Relaxed point defects in MgGeO3 (Cmcm)

Each is one defect in a periodic cell, named by the atoms that it adds and removes. Nearby atoms may have rearranged, and its site needn't be the most stable one. Unless it was free, the lattice is the bulk crystal's, which may come from another functional.

Cr in place of one Ge atom (CrGe23Mg24O72, charge +2), loosely relaxed in r2SCAN:
120
Lattice="8.4284 0 -6.9308 8.4284 0 6.9308 0 -9.3411 -6.9308" pbc="T T T"
O 7.017 -8.117 -10.854
O 9.84 -8.116 -10.854
Ge 5.617 -9.335 -10.388
Ge 8.429 -9.327 -10.375
Ge 11.238 -9.336 -10.388
O 8.427 -5.905 -9.974
O 5.619 -8.547 -8.661
O 8.427 -8.537 -8.666
O 11.235 -8.546 -8.661
Mg 12.647 -7.08 -8.651
Mg 8.427 -2.447 -8.741
Mg 4.208 -7.08 -8.646
Mg 7.019 -7.067 -8.609
Mg 9.835 -7.067 -8.605
O 5.623 -5.893 -7.344
O 8.428 -5.878 -7.34
O 11.233 -5.894 -7.344
Ge 4.212 -4.672 -6.931
Ge 7.023 -4.642 -6.925
Ge 9.833 -4.641 -6.925
O 1.315 -8.185 -6.466
O 15.541 -8.188 -6.469
O 4.21 -8.11 -6.496
O 7.026 -8.112 -6.505
O 9.828 -8.111 -6.505
O 12.647 -8.112 -6.495
O 5.62 -3.416 -6.52
O 8.428 -3.402 -6.499
O 11.236 -3.415 -6.52
Mg 5.629 -6.896 -5.215
Mg 8.427 -6.891 -5.236
Mg 11.227 -6.897 -5.219
O 1.406 -5.462 -5.199
O 15.45 -5.463 -5.198
O 4.226 -5.44 -5.198
O 7.026 -5.435 -5.198
O 9.83 -5.436 -5.198
O 12.63 -5.441 -5.198
O 5.649 -0.795 -5.231
O 8.427 -0.778 -5.203
O 11.206 -0.794 -5.232
Mg 0.001 -6.897 -5.118
Mg 2.838 -6.879 -5.126
Mg 14.019 -6.882 -5.13
Mg 7.028 -2.282 -5.085
Mg 9.828 -2.28 -5.08
O 4.221 -8.117 -3.876
O 7.025 -8.119 -3.875
O 9.829 -8.119 -3.874
O 12.633 -8.118 -3.876
O 2.812 -3.438 -3.883
O 5.623 -3.434 -3.88
O 8.428 -3.432 -3.872
O 11.233 -3.434 -3.88
O 14.043 -3.439 -3.884
Ge 1.405 -4.672 -3.465
Ge 4.218 -4.672 -3.467
Ge 7.022 -4.671 -3.466
Ge 9.834 -4.672 -3.467
Ge 12.638 -4.672 -3.466
Ge 15.45 -4.672 -3.465
O 5.623 -5.908 -3.052
O 8.428 -5.911 -3.06
O 11.233 -5.909 -3.053
O 4.222 -1.225 -3.058
O 7.026 -1.223 -3.059
O 9.83 -1.225 -3.059
O 12.632 -1.226 -3.058
O 2.812 -5.905 -3.049
O 14.044 -5.906 -3.05
Mg 9.826 -7.063 -1.854
Mg 7.028 -7.062 -1.845
Mg 2.838 -2.463 -1.812
Mg 14.019 -2.463 -1.802
O 8.427 -8.564 -1.726
O 5.649 -8.549 -1.701
O 11.205 -8.548 -1.701
O 1.407 -3.881 -1.734
O 4.227 -3.903 -1.735
O 7.025 -3.909 -1.733
O 9.829 -3.909 -1.735
O 12.629 -3.903 -1.735
O 15.449 -3.882 -1.733
Mg 8.427 -2.453 -1.695
Mg 5.63 -2.446 -1.716
Mg 11.226 -2.448 -1.717
O 1.318 -1.161 -0.468
O 15.537 -1.16 -0.468
O 5.622 -5.929 -0.411
O 8.427 -5.944 -0.432
O 11.234 -5.929 -0.412
O 4.21 -1.234 -0.439
O 7.026 -1.232 -0.428
O 9.828 -1.233 -0.429
O 12.643 -1.234 -0.438
Ge 4.213 -4.673 -0.001
Ge 7.023 -4.701 -0.005
Ge 9.833 -4.702 -0.007
Cr 0.005 -0.006 0
Ge 2.854 -0.002 -0.001
Ge 5.628 -0.002 0
Ge 8.427 -0.002 0
Ge 11.225 -0.001 -0.002
Ge 14.003 -0.005 -0.002
O 8.428 -3.465 0.409
O 5.623 -3.45 0.412
O 11.231 -3.449 0.412
Mg 4.208 -2.263 1.717
Mg 7.019 -2.276 1.682
Mg 9.835 -2.276 1.675
Mg 12.646 -2.263 1.716
O 5.619 -0.796 1.728
O 8.428 -0.805 1.735
O 11.236 -0.796 1.727
O 8.428 -3.439 3.044
Ge 8.427 -0.015 3.444
Ge 5.616 -0.008 3.456
Ge 11.237 -0.007 3.453
O 7.016 -1.227 3.92
O 9.84 -1.225 3.921

Cr in place of one Ge atom (CrGe23Mg24O72, atomic moments summing to 1.8 μB), loosely relaxed in r2SCAN:
120
Lattice="8.4284 0 -6.9308 8.4284 0 6.9308 0 -9.3411 -6.9308" pbc="T T T"
O 7.02 -8.11 -10.821
O 9.834 -8.112 -10.822
Ge 8.426 -9.335 -10.392
O 8.428 -5.902 -9.967
O 5.618 -8.555 -8.666
O 8.427 -8.551 -8.664
O 11.234 -8.555 -8.666
Mg 4.212 -7.095 -8.663
Mg 7.021 -7.092 -8.664
Mg 9.832 -7.091 -8.662
Mg 12.641 -7.095 -8.669
Mg 8.429 -2.405 -8.621
O 5.62 -5.901 -7.351
O 11.237 -5.9 -7.351
O 8.428 -5.898 -7.347
Ge 4.214 -4.672 -6.932
Ge 7.023 -4.669 -6.932
Ge 9.832 -4.668 -6.932
O 1.421 -8.115 -6.494
O 4.218 -8.115 -6.512
O 7.025 -8.111 -6.509
O 9.83 -8.112 -6.509
O 12.635 -8.113 -6.511
O 15.429 -8.108 -6.498
O 5.619 -3.44 -6.508
O 8.427 -3.43 -6.506
O 11.239 -3.442 -6.508
Mg 2.81 -6.916 -5.204
Mg 5.619 -6.916 -5.199
Mg 8.428 -6.916 -5.196
Mg 11.239 -6.916 -5.204
Mg 14.048 -6.916 -5.204
O 1.402 -5.461 -5.201
O 4.214 -5.456 -5.199
O 7.024 -5.455 -5.198
O 9.834 -5.454 -5.199
O 12.643 -5.456 -5.199
O 15.455 -5.46 -5.2
Mg 7.024 -2.251 -5.189
Mg 9.83 -2.247 -5.187
O 5.621 -0.793 -5.199
O 8.427 -0.773 -5.194
O 11.235 -0.793 -5.199
O 4.214 -8.112 -3.89
O 7.024 -8.114 -3.888
O 9.83 -8.111 -3.887
O 12.64 -8.114 -3.89
O 2.807 -3.443 -3.889
O 5.618 -3.443 -3.884
O 8.428 -3.44 -3.885
O 11.239 -3.442 -3.885
O 14.05 -3.443 -3.889
Ge 1.398 -4.673 -3.466
Ge 4.21 -4.672 -3.466
Ge 7.024 -4.674 -3.464
Ge 9.833 -4.672 -3.466
Ge 12.647 -4.672 -3.466
Ge 15.458 -4.672 -3.465
Ge 5.619 0 -3.467
Ge 11.238 -0.001 -3.467
O 2.806 -5.901 -3.043
O 5.616 -5.902 -3.048
O 8.429 -5.905 -3.046
O 11.239 -5.902 -3.048
O 14.05 -5.9 -3.043
O 4.214 -1.23 -3.045
O 7.024 -1.232 -3.046
O 9.829 -1.231 -3.049
O 12.64 -1.231 -3.044
Mg 9.828 -7.095 -1.752
O 5.618 -8.551 -1.735
O 8.426 -8.57 -1.74
O 11.233 -8.55 -1.734
Mg 7.024 -7.098 -1.722
O 1.401 -3.882 -1.731
O 4.213 -3.886 -1.732
O 7.023 -3.889 -1.733
O 9.833 -3.889 -1.733
O 12.643 -3.886 -1.732
O 15.455 -3.882 -1.731
Mg 2.808 -2.426 -1.733
Mg 5.618 -2.427 -1.729
Mg 8.428 -2.428 -1.735
Mg 11.239 -2.428 -1.73
Mg 14.048 -2.426 -1.728
O 5.618 -5.904 -0.424
O 8.427 -5.912 -0.425
O 11.239 -5.904 -0.423
O 1.424 -1.236 -0.439
O 4.219 -1.23 -0.422
O 7.025 -1.233 -0.424
O 9.83 -1.232 -0.425
O 12.637 -1.231 -0.422
O 15.433 -1.23 -0.439
Ge 4.216 -4.672 -0.001
Ge 7.021 -4.674 0
Ge 9.834 -4.677 -0.001
Cr 0.002 -0.002 -0.001
Ge 2.805 -0.004 -0.003
Ge 5.623 -0.002 -0.002
Ge 8.426 -0.002 -0.002
Ge 11.235 -0.002 -0.002
Ge 14.047 0 -0.001
O 5.619 -3.441 0.42
O 8.428 -3.447 0.415
O 11.237 -3.442 0.42
Mg 8.428 -6.938 1.696
Mg 7.022 -2.25 1.734
Mg 9.832 -2.252 1.732
Mg 4.214 -2.248 1.733
Mg 12.641 -2.247 1.733
O 5.619 -0.787 1.732
O 8.428 -0.791 1.73
O 11.235 -0.788 1.732
O 8.428 -3.443 3.033
Ge 5.617 -0.002 3.465
Ge 8.427 -0.009 3.46
Ge 11.236 -0.002 3.465
O 7.019 -1.233 3.887
O 9.834 -1.233 3.886

Cr in place of one Ge atom (CrGe23Mg24O72, charge -2, atomic moments summing to 1.9 μB), loosely relaxed in r2SCAN:
120
Lattice="8.4284 0 -6.9308 8.4284 0 6.9308 0 -9.3411 -6.9308" pbc="T T T"
O 7.023 -8.115 -10.815
O 9.833 -8.114 -10.815
O 8.428 -5.901 -9.956
O 5.619 -8.554 -8.667
O 8.427 -8.562 -8.669
O 11.236 -8.553 -8.667
Mg 4.216 -7.096 -8.667
Mg 7.027 -7.105 -8.691
Mg 9.828 -7.105 -8.693
Mg 12.639 -7.095 -8.673
Mg 8.428 -2.382 -8.557
O 5.617 -5.907 -7.36
O 8.428 -5.907 -7.353
O 11.24 -5.907 -7.36
Ge 4.214 -4.672 -6.932
Ge 7.021 -4.68 -6.936
Ge 9.835 -4.681 -6.937
O 1.47 -8.067 -6.508
O 4.231 -8.109 -6.512
O 7.027 -8.108 -6.519
O 9.829 -8.108 -6.518
O 12.626 -8.109 -6.511
O 15.384 -8.066 -6.508
O 5.614 -3.45 -6.5
O 11.243 -3.451 -6.5
O 8.429 -3.439 -6.511
Mg 9.831 -2.233 -5.254
Mg 2.802 -6.934 -5.223
Mg 5.616 -6.925 -5.192
Mg 8.428 -6.923 -5.185
Mg 11.24 -6.925 -5.194
Mg 14.054 -6.935 -5.219
O 1.398 -5.469 -5.2
O 4.208 -5.468 -5.2
O 7.021 -5.464 -5.202
O 9.835 -5.464 -5.202
O 12.648 -5.468 -5.2
O 15.457 -5.469 -5.2
Mg 7.024 -2.234 -5.247
O 5.608 -0.794 -5.189
O 11.248 -0.794 -5.19
O 8.427 -0.82 -5.149
O 4.209 -8.109 -3.893
O 7.011 -8.104 -3.917
O 9.845 -8.103 -3.915
O 12.647 -8.108 -3.893
O 2.803 -3.442 -3.895
O 5.612 -3.442 -3.889
O 8.427 -3.444 -3.888
O 11.245 -3.441 -3.89
O 14.054 -3.442 -3.894
Ge 5.62 -9.338 -3.467
Ge 8.427 -9.326 -3.456
Ge 11.236 -9.339 -3.467
Ge 1.395 -4.672 -3.466
Ge 4.209 -4.672 -3.466
Ge 7.023 -4.673 -3.465
Ge 9.833 -4.671 -3.467
Ge 12.647 -4.672 -3.466
Ge 15.46 -4.672 -3.466
Ge 5.619 -0.005 -3.466
Ge 8.428 -0.018 -3.476
Ge 11.235 -0.005 -3.466
O 2.802 -5.901 -3.038
O 5.61 -5.902 -3.043
O 8.429 -5.9 -3.044
O 11.243 -5.902 -3.043
O 14.053 -5.901 -3.038
O 4.208 -1.236 -3.039
O 7.01 -1.24 -3.017
O 9.844 -1.24 -3.016
O 12.646 -1.234 -3.04
O 8.427 -8.524 -1.783
O 5.608 -8.549 -1.743
O 11.247 -8.55 -1.743
Mg 7.024 -7.111 -1.67
Mg 9.83 -7.11 -1.688
O 1.399 -3.875 -1.732
O 4.207 -3.876 -1.732
O 7.021 -3.879 -1.73
O 9.835 -3.879 -1.73
O 12.648 -3.876 -1.733
O 15.457 -3.875 -1.732
Mg 2.802 -2.409 -1.713
Mg 5.616 -2.419 -1.739
Mg 8.428 -2.421 -1.747
Mg 11.24 -2.418 -1.739
Mg 14.054 -2.409 -1.712
O 5.613 -5.892 -0.433
O 8.426 -5.905 -0.421
O 11.242 -5.894 -0.432
O 1.47 -1.278 -0.425
O 15.384 -1.277 -0.424
O 4.229 -1.235 -0.421
O 7.026 -1.236 -0.415
O 9.828 -1.236 -0.415
O 12.624 -1.235 -0.421
Ge 4.213 -4.673 -0.001
Ge 7.021 -4.663 0.005
Ge 9.834 -4.665 0.004
Cr -0.001 -0.002 -0.001
Ge 2.798 -0.001 -0.001
Ge 5.619 -0.001 -0.001
Ge 8.428 -0.002 -0.001
Ge 11.236 -0.001 -0.001
Ge 14.056 -0.002 0
O 5.616 -3.437 0.427
O 8.428 -3.437 0.421
O 11.239 -3.437 0.427
Mg 8.427 -6.962 1.626
Mg 4.216 -2.249 1.736
Mg 12.639 -2.248 1.736
O 5.618 -0.791 1.734
O 8.428 -0.782 1.737
O 11.236 -0.79 1.735
Mg 7.027 -2.238 1.763
Mg 9.828 -2.239 1.759
O 8.428 -3.443 3.024
O 7.022 -1.229 3.883
O 9.832 -1.228 3.883

Cr in place of one Ge atom (CrGe23Mg24O72, charge -1, atomic moments summing to 2.7 μB), loosely relaxed in r2SCAN:
120
Lattice="8.4284 0 -6.9308 8.4284 0 6.9308 0 -9.3411 -6.9308" pbc="T T T"
O 7.023 -8.116 -10.811
O 9.833 -8.116 -10.811
O 8.428 -5.898 -9.96
O 5.619 -8.557 -8.666
O 8.427 -8.566 -8.668
O 11.236 -8.557 -8.666
Mg 4.215 -7.099 -8.665
Mg 7.025 -7.106 -8.688
Mg 9.829 -7.106 -8.688
Mg 12.639 -7.099 -8.669
Mg 8.428 -2.383 -8.57
O 5.618 -5.904 -7.356
O 8.428 -5.905 -7.35
O 11.237 -5.904 -7.356
Ge 4.214 -4.672 -6.932
Ge 7.022 -4.677 -6.936
Ge 9.833 -4.677 -6.936
O 1.472 -8.067 -6.508
O 4.228 -8.111 -6.514
O 7.026 -8.111 -6.521
O 9.83 -8.111 -6.52
O 12.627 -8.111 -6.514
O 15.383 -8.067 -6.508
O 5.612 -3.454 -6.503
O 11.243 -3.454 -6.503
O 8.428 -3.442 -6.511
Mg 2.801 -6.931 -5.224
Mg 5.615 -6.924 -5.193
Mg 8.428 -6.921 -5.192
Mg 11.241 -6.924 -5.195
Mg 14.055 -6.931 -5.222
O 1.399 -5.463 -5.2
O 4.209 -5.464 -5.199
O 7.022 -5.46 -5.201
O 9.835 -5.46 -5.201
O 12.648 -5.464 -5.199
O 15.457 -5.463 -5.2
Mg 7.025 -2.228 -5.239
Mg 9.831 -2.227 -5.24
O 5.608 -0.789 -5.19
O 11.248 -0.789 -5.19
O 8.428 -0.815 -5.148
O 4.209 -8.11 -3.89
O 7.008 -8.105 -3.915
O 9.847 -8.104 -3.914
O 12.647 -8.111 -3.89
O 2.804 -3.445 -3.893
O 5.613 -3.445 -3.888
O 8.428 -3.445 -3.885
O 11.243 -3.445 -3.888
O 14.052 -3.445 -3.893
Ge 5.619 -9.339 -3.466
Ge 8.427 -9.325 -3.459
Ge 11.236 -9.339 -3.466
Ge 1.397 -4.672 -3.466
Ge 4.209 -4.672 -3.466
Ge 7.023 -4.673 -3.466
Ge 9.833 -4.672 -3.466
Ge 12.647 -4.672 -3.466
Ge 15.459 -4.672 -3.466
Ge 5.619 -0.004 -3.466
Ge 8.428 -0.019 -3.474
Ge 11.237 -0.004 -3.466
O 2.804 -5.898 -3.039
O 5.613 -5.899 -3.045
O 8.428 -5.898 -3.047
O 11.242 -5.899 -3.044
O 14.052 -5.898 -3.039
O 4.208 -1.233 -3.043
O 7.008 -1.239 -3.019
O 9.847 -1.239 -3.019
O 12.647 -1.233 -3.043
O 8.427 -8.529 -1.785
O 5.607 -8.555 -1.742
O 11.248 -8.555 -1.742
Mg 7.024 -7.116 -1.686
Mg 9.83 -7.116 -1.696
O 1.398 -3.881 -1.732
O 4.208 -3.88 -1.733
O 7.021 -3.883 -1.73
O 9.834 -3.883 -1.731
O 12.647 -3.88 -1.733
O 15.457 -3.881 -1.732
Mg 2.8 -2.413 -1.71
Mg 5.615 -2.42 -1.738
Mg 8.427 -2.423 -1.74
Mg 11.24 -2.42 -1.738
Mg 14.055 -2.413 -1.71
O 5.613 -5.89 -0.429
O 8.427 -5.901 -0.421
O 11.243 -5.89 -0.429
O 1.472 -1.277 -0.425
O 15.383 -1.277 -0.425
O 4.228 -1.232 -0.419
O 7.025 -1.233 -0.412
O 9.83 -1.233 -0.412
O 12.627 -1.233 -0.418
Ge 4.214 -4.673 -0.001
Ge 7.022 -4.666 0.004
Ge 9.834 -4.667 0.004
Cr -0.001 -0.002 -0.001
Ge 2.795 -0.002 -0.001
Ge 5.616 -0.002 -0.001
Ge 8.427 -0.002 -0.001
Ge 11.239 -0.001 -0.001
Ge 14.059 -0.002 -0.001
O 5.618 -3.44 0.424
O 8.428 -3.439 0.418
O 11.237 -3.44 0.424
Mg 8.428 -6.96 1.639
Mg 4.216 -2.245 1.734
Mg 12.64 -2.244 1.733
O 5.619 -0.787 1.734
O 8.428 -0.778 1.735
O 11.236 -0.787 1.734
Mg 7.026 -2.237 1.757
Mg 9.83 -2.237 1.756
O 8.428 -3.445 3.028
O 7.023 -1.227 3.878
O 9.833 -1.227 3.878

Cr in place of one Ge atom (CrGe23Mg24O72, charge +1, atomic moments summing to 0.9 μB), relaxed in r2SCAN:
120
Lattice="8.4284 0 -6.9308 8.4284 0 6.9308 0 -9.3411 -6.9308" pbc="T T T"
O 7.02 -8.119 -10.84
O 9.837 -8.12 -10.839
Ge 8.428 -9.329 -10.38
O 8.428 -5.907 -9.972
O 5.622 -8.556 -8.666
O 11.234 -8.556 -8.666
O 8.428 -8.544 -8.664
Mg 12.646 -7.095 -8.656
Mg 8.427 -2.426 -8.667
Mg 4.211 -7.094 -8.648
Mg 7.02 -7.08 -8.628
Mg 9.837 -7.08 -8.628
O 5.622 -5.901 -7.347
O 8.428 -5.89 -7.342
O 11.234 -5.901 -7.347
Ge 4.214 -4.675 -6.932
Ge 7.022 -4.655 -6.928
Ge 9.833 -4.655 -6.928
Ge 12.643 -4.677 -6.933
Cr 8.429 -0.005 -6.931
O 1.373 -8.161 -6.468
O 15.484 -8.161 -6.469
O 4.213 -8.116 -6.508
O 7.026 -8.114 -6.508
O 9.832 -8.115 -6.508
O 12.645 -8.116 -6.507
O 5.62 -3.431 -6.513
O 8.428 -3.417 -6.501
O 11.236 -3.429 -6.515
Mg 2.823 -6.902 -5.16
Mg 5.622 -6.909 -5.215
Mg 8.428 -6.907 -5.223
Mg 11.234 -6.91 -5.218
Mg 14.033 -6.902 -5.154
O 1.404 -5.465 -5.201
O 4.22 -5.451 -5.199
O 12.636 -5.451 -5.199
O 15.453 -5.465 -5.201
O 7.025 -5.448 -5.198
O 9.832 -5.448 -5.199
O 5.637 -0.804 -5.214
O 8.429 -0.773 -5.216
O 11.221 -0.803 -5.213
Mg 7.025 -2.272 -5.117
Mg 9.831 -2.272 -5.117
O 4.217 -8.118 -3.888
O 7.032 -8.118 -3.879
O 9.825 -8.117 -3.879
O 12.64 -8.119 -3.888
O 2.809 -3.444 -3.888
O 5.62 -3.441 -3.881
O 8.428 -3.439 -3.88
O 11.236 -3.441 -3.882
O 14.047 -3.444 -3.886
Ge 1.402 -4.675 -3.466
Ge 4.213 -4.675 -3.466
Ge 7.021 -4.676 -3.466
Ge 9.835 -4.675 -3.467
Ge 12.643 -4.675 -3.466
Ge 15.455 -4.676 -3.466
Ge 5.618 -0.004 -3.467
Ge 11.241 -0.004 -3.467
O 5.62 -5.909 -3.052
O 8.429 -5.911 -3.054
O 11.236 -5.909 -3.052
O 7.032 -1.231 -3.059
O 9.825 -1.231 -3.059
O 2.809 -5.907 -3.047
O 14.047 -5.907 -3.047
O 4.218 -1.231 -3.049
O 12.64 -1.231 -3.049
Mg 7.027 -7.079 -1.815
Mg 9.832 -7.08 -1.829
Mg 2.822 -2.447 -1.758
Mg 14.033 -2.447 -1.775
O 8.429 -8.577 -1.723
O 5.636 -8.547 -1.723
O 11.221 -8.547 -1.722
O 1.403 -3.885 -1.733
O 4.218 -3.899 -1.734
O 7.024 -3.902 -1.735
O 9.831 -3.901 -1.736
O 12.637 -3.899 -1.735
O 15.452 -3.885 -1.733
Mg 5.62 -2.442 -1.717
Mg 8.428 -2.444 -1.709
Mg 11.235 -2.441 -1.715
O 1.376 -1.192 -0.469
O 15.482 -1.192 -0.469
O 5.62 -5.921 -0.42
O 8.428 -5.932 -0.433
O 11.238 -5.921 -0.419
O 4.212 -1.235 -0.43
O 7.025 -1.236 -0.429
O 9.831 -1.234 -0.429
O 12.644 -1.235 -0.43
Ge 7.023 -4.696 -0.005
Ge 9.834 -4.697 -0.006
Ge 2.822 -0.004 -0.002
Ge 5.622 -0.005 -0.002
Ge 8.427 -0.005 -0.002
Ge 11.238 -0.005 -0.003
Ge 14.035 -0.006 -0.003
O 8.428 -3.461 0.408
O 5.621 -3.449 0.414
O 11.234 -3.449 0.413
Mg 8.428 -6.922 1.743
Mg 4.212 -2.256 1.72
Mg 7.022 -2.269 1.702
Mg 9.837 -2.271 1.704
Mg 12.645 -2.256 1.721
O 5.622 -0.794 1.73
O 8.43 -0.805 1.728
O 11.235 -0.794 1.73
O 8.428 -3.444 3.038
Ge 8.429 -0.021 3.446
Ge 5.617 -0.004 3.461
Ge 11.24 -0.005 3.462
O 7.019 -1.231 3.9
O 9.837 -1.231 3.901
